Relaxed crystal structures

AgCuCdSiSe4 (I-4), relaxed in r2SCAN:
{"group": "I-4", "cell": {"a": 5.832, "c": 11.269}, "sites": [["Ag", "2a", 0, 0, 0], ["Cu", "2b", 0, 0, 0.5], ["Cd", "2c", 0, 0.5, 0.25], ["Si", "2d", 0, 0.5, 0.75], ["Se", "8g", 0.2054, 0.2622, 0.6265]]}

CuGaTeS (Cc), relaxed in r2SCAN:
{"group": "Cc", "cell": {"a": 8.021, "b": 8.025, "c": 6.854, "beta": 124.91}, "sites": [["Cu", "4a", 0, 0.1517, 0], ["Ga", "4a", 0.0433, 0.3916, 0.4996], ["Te", "4a", 0.1456, 0.1189, 0.7502], ["S", "4a", 0.1524, 0.3752, 0.2495]]}

Cu2CdSiSe4 (I-42m), relaxed in r2SCAN:
{"group": "I-42m", "cell": {"a": 5.733, "c": 10.896}, "sites": [["Cd", "2a", 0, 0, 0], ["Si", "2b", 0, 0, 0.5], ["Cu", "4d", 0, 0.5, 0.25], ["Se", "8i", 0.2771, 0.2771, 0.1313]]}

CuGaTeS (I212121), relaxed in r2SCAN:
{"group": "I2_12_12_1", "cell": {"a": 5.712, "b": 5.655, "c": 11.261}, "sites": [["Cu", "4c", 0, 0.25, 0.3493], ["Ga", "4c", 0, 0.25, 0.8643], ["S", "4a", 0.258, 0, 0.25], ["Te", "4b", 0.25, 0.5196, 0]]}
